Relaxed structures from a DFT study of Mg on Si's site next to P on Si's site in Si3N4 (P63/m)

They can include metastable forms, forms that only their symmetry keeps from distorting, and reference structures, such as a clean host or a free molecule. Many lattices were held, and may come from another functional. Learned potentials proposed many of the starting structures, and made any amorphous part.

A supercell with the defect (1 Mg, 48 N, 1 P and 34 Si atoms, charge -1), relaxed in r2SCAN:
84
Lattice="3.8027 -6.5865 -5.8122 3.8027 6.5865 -5.8122 7.6055 0 5.8122" pbc="T T T"
N 6.245 -1.941 -9.439
N 6.588 2.156 -9.441
N 8.626 -2.151 -7.975
Si 5.394 -1.507 -7.986
Si 10.041 -1.174 -7.958
N 8.979 1.832 -7.994
Si 7.432 2.655 -7.993
Si 7.813 -2.668 -6.533
N 6.235 -1.957 -6.537
N 10.021 -0.215 -6.521
Si 5.178 1.159 -6.532
Si 9.823 1.507 -6.538
N 6.584 2.165 -6.542
Si 3.578 -3.877 -5.064
N 3.799 -2.171 -5.108
N 8.64 -2.197 -5.089
N 11.398 -2.184 -5.066
Si 5.394 -1.511 -5.076
Si 12.991 -1.517 -5.077
Si 10.023 -1.159 -5.078
N 5.237 0.213 -5.084
N 12.812 0.205 -5.084
N 8.965 1.996 -5.098
Si 7.366 2.674 -5.097
N 7.54 4.437 -5.073
N 4.87 4.457 -5.076
P 6.217 5.459 -5.063
N 5.177 -4.548 -5.047
N 11.39 2.176 -3.669
N 9.991 4.595 -3.654
Si 6.014 -5.083 -3.636
N 7.609 -4.415 -3.637
N 10.402 -4.413 -3.628
Si 7.825 -2.691 -3.636
N 6.284 -1.937 -3.647
N 9.967 -0.206 -3.644
Si 5.158 1.156 -3.631
Si 12.782 1.163 -3.633
Si 9.806 1.523 -3.642
N 6.578 2.184 -3.632
N 3.82 2.253 -3.627
Si 4.027 3.946 -3.616
N 6.201 6.326 -3.639
Si 11.219 -3.923 -2.169
N 3.972 -2.325 -2.161
N 8.639 -2.212 -2.185
N 11.415 -2.199 -2.192
Si 5.42 -1.546 -2.182
Si 10.019 -1.164 -2.198
Mg 2.475 -1.1 -2.186
N 5.203 0.201 -2.178
N 12.802 0.212 -2.177
N 8.981 1.978 -2.188
Si 7.397 2.668 -2.182
N 7.614 4.385 -2.167
N 12.309 4.352 -2.184
Si 9.215 5.058 -2.175
N 9.965 -0.206 -0.783
Si 11.611 3.909 -0.76
Si 8.995 -5.432 -0.721
N 7.608 -4.397 -0.735
N 10.401 -4.415 -0.717
Si 7.834 -2.677 -0.712
N 6.27 -1.941 -0.71
Si 5.178 1.156 -0.733
Si 2.212 1.543 -0.671
Si 9.809 1.517 -0.724
N 3.807 2.21 -0.728
N 6.581 2.181 -0.73
N 11.4 2.185 -0.676
N 10.022 4.617 -0.7
N 2.427 -0.129 -0.461
N 8.639 -2.193 0.732
Si 5.394 -1.502 0.714
Si 10.018 -1.113 0.708
N 5.23 0.216 0.727
N 8.98 2.056 0.7
Si 7.39 2.69 0.722
N 10.058 -0.075 1.987
Si 9.831 1.548 2.142
Si 7.805 -2.678 2.193
Si 5.204 1.151 2.183
N 5.221 0.2 3.635
N 9 1.95 3.651

A supercell with the defect (1 Mg, 48 N, 1 P and 34 Si atoms, charge -1), relaxed in HSE06:
84
Lattice="3.8027 -6.5865 -5.8122 3.8027 6.5865 -5.8122 7.6055 0 5.8122" pbc="T T T"
N 6.245 -1.943 -9.44
N 6.587 2.156 -9.442
N 8.628 -2.151 -7.973
Si 5.394 -1.509 -7.987
Si 10.042 -1.173 -7.958
N 8.981 1.833 -7.994
Si 7.432 2.653 -7.994
Si 7.814 -2.669 -6.532
N 6.235 -1.959 -6.538
N 10.021 -0.214 -6.522
Si 5.178 1.157 -6.531
Si 9.823 1.509 -6.537
N 6.584 2.164 -6.543
Si 3.576 -3.876 -5.065
N 3.798 -2.171 -5.111
N 8.64 -2.196 -5.088
N 11.398 -2.184 -5.067
Si 5.394 -1.514 -5.076
Si 12.991 -1.519 -5.077
Si 10.024 -1.157 -5.078
N 5.238 0.211 -5.083
N 12.812 0.204 -5.083
N 8.964 1.997 -5.097
Si 7.364 2.675 -5.098
N 7.537 4.438 -5.072
N 4.87 4.458 -5.076
P 6.216 5.46 -5.061
N 5.176 -4.548 -5.046
N 11.389 2.176 -3.67
N 9.99 4.594 -3.656
Si 6.015 -5.082 -3.636
N 7.61 -4.416 -3.637
N 10.402 -4.413 -3.629
Si 7.827 -2.692 -3.635
N 6.282 -1.941 -3.648
N 9.97 -0.205 -3.645
Si 5.157 1.154 -3.63
Si 12.781 1.163 -3.632
Si 9.805 1.525 -3.642
N 6.577 2.184 -3.634
N 3.821 2.254 -3.625
Si 4.029 3.946 -3.616
N 6.2 6.325 -3.638
Si 11.219 -3.922 -2.171
N 3.973 -2.326 -2.16
N 8.638 -2.21 -2.183
N 11.415 -2.199 -2.194
Si 5.421 -1.549 -2.183
Si 10.021 -1.163 -2.199
Mg 2.475 -1.099 -2.187
N 5.204 0.2 -2.177
N 12.803 0.211 -2.176
N 8.981 1.978 -2.187
Si 7.396 2.668 -2.182
N 7.614 4.385 -2.167
N 12.304 4.355 -2.185
Si 9.216 5.056 -2.176
N 9.969 -0.205 -0.784
Si 11.611 3.908 -0.759
Si 8.994 -5.433 -0.721
N 7.609 -4.397 -0.734
N 10.4 -4.415 -0.719
Si 7.835 -2.677 -0.711
N 6.269 -1.945 -0.71
Si 5.177 1.155 -0.732
Si 2.212 1.545 -0.669
Si 9.809 1.519 -0.723
N 3.808 2.21 -0.727
N 6.58 2.181 -0.731
N 11.4 2.185 -0.673
N 10.021 4.616 -0.7
N 2.427 -0.126 -0.458
N 8.64 -2.19 0.733
Si 5.391 -1.504 0.713
Si 10.021 -1.11 0.707
N 5.229 0.215 0.728
N 8.979 2.056 0.701
Si 7.388 2.691 0.721
N 10.064 -0.071 1.985
Si 9.832 1.551 2.141
Si 7.804 -2.679 2.192
Si 5.203 1.15 2.184
N 5.22 0.199 3.636
N 9 1.952 3.652

A supercell with the defect (1 Mg, 48 N, 1 P and 34 Si atoms, charge -1), relaxed in PBEsol:
84
Lattice="3.8027 -6.5865 -5.8122 3.8027 6.5865 -5.8122 7.6055 0 5.8122" pbc="T T T"
N 10.01 -0.249 -9.451
N 6.255 -1.95 -9.439
N 6.574 2.15 -9.441
N 8.641 -2.143 -7.974
Si 5.399 -1.524 -7.986
Si 10.054 -1.158 -7.956
N 8.965 1.833 -7.994
Si 7.414 2.654 -7.994
Si 7.83 -2.67 -6.535
N 6.244 -1.969 -6.537
N 10.028 -0.199 -6.519
Si 5.168 1.144 -6.532
Si 9.815 1.525 -6.537
N 6.568 2.161 -6.543
Si 3.559 -3.874 -5.064
N 3.797 -2.17 -5.111
N 8.655 -2.197 -5.089
N 11.397 -2.184 -5.064
Si 5.4 -1.529 -5.075
Si 12.997 -1.534 -5.077
Si 10.032 -1.145 -5.077
N 5.236 0.198 -5.085
N 12.805 0.19 -5.084
N 8.955 2.012 -5.098
Si 7.348 2.677 -5.097
N 7.54 4.436 -5.071
N 4.883 4.459 -5.077
P 6.226 5.469 -5.062
N 5.167 -4.534 -5.047
N 11.39 2.178 -3.671
N 10.003 4.581 -3.654
Si 6.007 -5.071 -3.637
N 7.608 -4.418 -3.639
N 10.387 -4.417 -3.628
Si 7.842 -2.697 -3.637
N 6.293 -1.948 -3.647
N 9.968 -0.19 -3.644
Si 5.143 1.142 -3.632
Si 12.771 1.149 -3.633
Si 9.799 1.541 -3.642
N 6.561 2.182 -3.632
N 3.82 2.257 -3.624
Si 4.045 3.947 -3.616
Si 11.202 -3.922 -2.169
N 3.967 -2.324 -2.157
N 8.654 -2.213 -2.186
N 11.414 -2.2 -2.194
Si 5.428 -1.559 -2.183
Si 10.028 -1.152 -2.201
Mg 2.491 -1.078 -2.187
N 5.199 0.188 -2.179
N 12.794 0.198 -2.177
N 8.972 1.991 -2.187
Si 7.38 2.671 -2.182
N 7.616 4.385 -2.165
N 12.334 4.358 -2.184
Si 9.224 5.041 -2.174
N 9.966 -0.193 -0.784
Si 11.631 3.907 -0.757
Si 8.983 -5.446 -0.722
N 7.607 -4.396 -0.737
N 10.386 -4.42 -0.717
Si 7.851 -2.679 -0.713
N 6.281 -1.952 -0.711
Si 5.167 1.142 -0.733
Si 9.802 1.532 -0.723
Si 2.205 1.56 -0.671
N 3.807 2.211 -0.731
N 6.566 2.178 -0.73
N 11.4 2.186 -0.671
N 10.035 4.606 -0.699
N 2.435 -0.114 -0.463
N 8.656 -2.192 0.733
Si 5.398 -1.521 0.713
Si 10.028 -1.1 0.705
N 5.227 0.2 0.727
N 8.971 2.071 0.701
Si 7.371 2.693 0.722
N 10.075 -0.058 1.987
Si 9.824 1.569 2.142
Si 7.824 -2.68 2.193
Si 5.194 1.135 2.183
N 5.215 0.184 3.635
N 8.989 1.96 3.65

A supercell with the defect (1 Mg, 48 N, 1 P and 34 Si atoms, charge -1), relaxed in RPBE:
84
Lattice="3.8027 -6.5865 -5.8122 3.8027 6.5865 -5.8122 7.6055 0 5.8122" pbc="T T T"
N 6.255 -1.944 -9.438
N 10.006 -0.249 -9.449
N 6.578 2.149 -9.441
N 8.636 -2.141 -7.974
Si 5.399 -1.52 -7.985
Si 10.051 -1.16 -7.956
N 8.963 1.825 -7.994
Si 7.418 2.652 -7.994
Si 7.827 -2.669 -6.534
N 6.244 -1.963 -6.537
N 10.025 -0.202 -6.518
Si 5.17 1.147 -6.532
Si 9.815 1.52 -6.537
N 6.572 2.159 -6.543
Si 3.562 -3.874 -5.063
N 3.797 -2.169 -5.11
N 8.652 -2.195 -5.089
N 11.398 -2.184 -5.064
Si 5.4 -1.525 -5.075
Si 12.997 -1.531 -5.077
Si 10.03 -1.147 -5.076
N 5.24 0.201 -5.085
N 12.809 0.193 -5.084
N 8.956 2.006 -5.098
Si 7.351 2.674 -5.097
N 7.542 4.434 -5.074
N 4.876 4.459 -5.078
P 6.223 5.468 -5.063
N 5.167 -4.536 -5.046
N 11.39 2.178 -3.67
N 10.003 4.586 -3.654
Si 6.006 -5.073 -3.636
N 7.607 -4.417 -3.638
N 10.392 -4.42 -3.628
Si 7.84 -2.695 -3.636
N 6.296 -1.939 -3.647
N 9.963 -0.193 -3.644
Si 5.145 1.144 -3.631
Si 12.773 1.151 -3.633
Si 9.799 1.537 -3.642
N 6.565 2.178 -3.632
N 3.819 2.256 -3.623
Si 4.041 3.948 -3.616
Si 11.205 -3.924 -2.169
N 3.971 -2.326 -2.159
N 8.651 -2.213 -2.185
N 11.414 -2.2 -2.193
Si 5.429 -1.557 -2.183
Si 10.026 -1.153 -2.2
Mg 2.494 -1.081 -2.188
N 5.198 0.189 -2.179
N 12.797 0.2 -2.177
N 8.972 1.987 -2.188
Si 7.382 2.669 -2.182
N 7.616 4.385 -2.166
N 12.332 4.365 -2.184
Si 9.224 5.044 -2.174
N 9.96 -0.195 -0.785
Si 11.628 3.909 -0.76
Si 8.986 -5.444 -0.721
N 7.607 -4.396 -0.737
N 10.391 -4.423 -0.717
Si 7.849 -2.678 -0.712
N 6.284 -1.944 -0.711
Si 5.169 1.143 -0.733
Si 9.802 1.53 -0.724
Si 2.204 1.558 -0.671
N 3.807 2.211 -0.731
N 6.57 2.174 -0.73
N 11.399 2.186 -0.673
N 10.034 4.612 -0.7
N 2.427 -0.116 -0.468
N 8.652 -2.19 0.734
Si 5.4 -1.517 0.713
Si 10.024 -1.101 0.705
N 5.231 0.203 0.727
N 8.971 2.068 0.7
Si 7.374 2.691 0.722
N 10.066 -0.062 1.988
Si 9.823 1.564 2.141
Si 7.822 -2.678 2.195
Si 5.196 1.137 2.184
N 5.22 0.187 3.635
N 8.989 1.953 3.65
